Relaxed crystal structures

CrVMoO7 (P-1), relaxed in PBE:
{"group": "P-1", "cell": {"a": 5.558, "b": 6.655, "c": 7.913, "alpha": 83.94, "beta": 89.75, "gamma": 78.36}, "sites": [["Cr", "2i", 0.1698, 0.3124, 0.0962], ["V", "2i", 0.308, 0.7632, 0.1623], ["Mo", "2i", 0.3007, 0.7867, 0.6099], ["O", "2i", 0.0711, 0.6809, 0.7222], ["O", "2i", 0.104, 0.624, 0.0747], ["O", "2i", 0.2031, 0.0158, 0.1135], ["O", "2i", 0.2229, 0.0495, 0.6012], ["O", "2i", 0.3383, 0.7052, 0.391], ["O", "2i", 0.4148, 0.3039, 0.9235], ["O", "2i", 0.4224, 0.2951, 0.2674]]}

Gd5Mo2O12 (C2/m), relaxed in PBE:
{"group": "C2/m", "cell": {"a": 12.492, "b": 5.798, "c": 7.667, "beta": 108.03}, "sites": [["Gd", "4i", 0.3071, 0, 0.6406], ["Gd", "4i", 0.315, 0, 0.1765], ["Gd", "2c", 0, 0, 0.5], ["Mo", "4g", 0, 0.2164, 0], ["O", "8j", 0.1612, 0.2534, 0.0806], ["O", "8j", 0.1557, 0.2521, 0.5766], ["O", "4i", 0.0001, 0, 0.2019], ["O", "4i", 0.5005, 0, 0.1783]]}

Gd2MoO6 (Ccce), relaxed in PBE:
{"group": "Ccce", "origin": 2, "cell": {"a": 5.592, "b": 15.717, "c": 5.607}, "sites": [["Gd", "8f", 0, 0.574, 0.25], ["Mo", "4a", 0, 0.25, 0.25], ["O", "8h", 0.25, 0, 0.0073], ["O", "16i", 0.174, 0.1764, 0.4223]]}

Gd2MoO5 (C2/m), relaxed in PBE:
{"group": "C2/m", "cell": {"a": 12.842, "b": 5.8, "c": 8.524, "beta": 135.29}, "sites": [["Gd", "4i", 0.8229, 0, 0.3991], ["Gd", "4i", 0.3751, 0, 0.197], ["Mo", "4g", 0, 0.215, 0], ["O", "8j", 0.1921, 0.2532, 0.0921], ["O", "4h", 0, 0.2498, 0.5], ["O", "4i", 0.0881, 0, 0.2537], ["O", "4i", 0.5735, 0, 0.2198]]}

Gd2MoO4N (C2/m), relaxed in PBE:
{"group": "C2/m", "cell": {"a": 12.449, "b": 6.025, "c": 8.475, "beta": 134.53}, "sites": [["Gd", "4i", 0.8218, 0, 0.4025], ["Gd", "4i", 0.378, 0, 0.2034], ["Mo", "4g", 0, 0.2086, 0], ["O", "8j", 0.1906, 0.2645, 0.0898], ["O", "4h", 0, 0.2521, 0.5], ["N", "4i", 0.0828, 0, 0.2387], ["O", "4i", 0.5729, 0, 0.2238]]}

Gd2MoO4N (P-1), relaxed in PBE:
{"group": "P-1", "cell": {"a": 7.092, "b": 5.893, "c": 8.507, "alpha": 90.45, "beta": 130.29, "gamma": 64.94}, "sites": [["Gd", "2i", 0.6503, 0.1803, 0.4027], ["Gd", "2i", 0.7471, 0.6101, 0.1971], ["Mo", "2i", 0.0295, 0.2059, 0.0068], ["N", "2i", 0.3668, 0.0599, 0.0855], ["O", "2i", 0.6074, 0.462, 0.9017], ["O", "2i", 0.0075, 0.2453, 0.5058], ["O", "2i", 0.1719, 0.9147, 0.2488], ["O", "2i", 0.1473, 0.4239, 0.2208]]}

Gd2MoO4N (C2/m), relaxed in PBE:
{"group": "C2/m", "cell": {"a": 12.821, "b": 5.904, "c": 8.289, "beta": 135.06}, "sites": [["Gd", "4i", 0.8362, 0, 0.4367], ["Gd", "4i", 0.3661, 0, 0.1975], ["Mo", "4g", 0, 0.2778, 0], ["O", "8j", 0.1895, 0.2621, 0.0957], ["O", "4h", 0, 0.2468, 0.5], ["O", "4i", 0.0684, 0, 0.2138], ["N", "4i", 0.5815, 0, 0.2518]]}

GdMoO4 (P2/c), relaxed in PBE:
{"group": "P2/c", "cell": {"a": 5.151, "b": 5.571, "c": 5.35, "beta": 96.71}, "sites": [["Gd", "2e", 0, 0.2399, 0.25], ["Mo", "2f", 0.5, 0.6924, 0.25], ["O", "4g", 0.2504, 0.0935, 0.611], ["O", "4g", 0.2704, 0.4341, 0.985]]}

GdMoO4Cl (C2/m), relaxed in PBE:
{"group": "C2/m", "cell": {"a": 10.361, "b": 7.409, "c": 6.972, "beta": 107.02}, "sites": [["Gd", "4i", 0.2223, 0, 0.1166], ["Cl", "4i", -0.0123, 0, 0.232], ["Mo", "4i", 0.3617, 0, 0.7323], ["O", "4i", 0.2928, 0, 0.4706], ["O", "4i", 0.5392, 0, 0.7934], ["O", "8j", 0.3029, 0.1881, 0.8466]]}

Gd2MoO6 (P-1), relaxed in PBE:
{"group": "P-1", "cell": {"a": 6.68, "b": 5.456, "c": 7.666, "alpha": 90.73, "beta": 111.52, "gamma": 68.32}, "sites": [["Gd", "2i", 0.4951, -0.022, 0.2543], ["Gd", "2i", 0.1788, 0.6252, 0.3982], ["Mo", "2i", 0.2008, 0.652, 0.8858], ["O", "2i", 0.2211, 0.774, 0.1116], ["O", "2i", 0.906, 0.674, 0.8198], ["O", "2i", 0.4355, 0.3074, 1.0161], ["O", "2i", 0.1498, 0.9352, 0.7219], ["O", "2i", 0.1996, 0.4293, 0.6653], ["O", "2i", 0.4738, 0.7637, 0.5129]]}

MnMoO4 (P2/c), relaxed in PBE:
{"group": "P2/c", "cell": {"a": 4.732, "b": 5.773, "c": 4.973, "beta": 90.65}, "sites": [["Mn", "2f", 0.5, 0.6799, 0.25], ["Mo", "2e", 0, 0.183, 0.25], ["O", "4g", 0.2181, 0.1083, 0.9399], ["O", "4g", 0.2582, 0.3754, 0.4032]]}

Gd3MoO6 (R-3), relaxed in PBE:
{"group": "R-3", "cell": {"a": 9.676, "c": 10.949}, "sites": [["Gd", "18f", 0.0426, 0.2668, 0.2015], ["Mo", "3a", 0, 0, 0], ["Mo", "3b", 0, 0, 0.5], ["O", "18f", 0.0296, 0.2078, 0.4032], ["O", "18f", 0.1871, 0.1588, 0.1151]]}
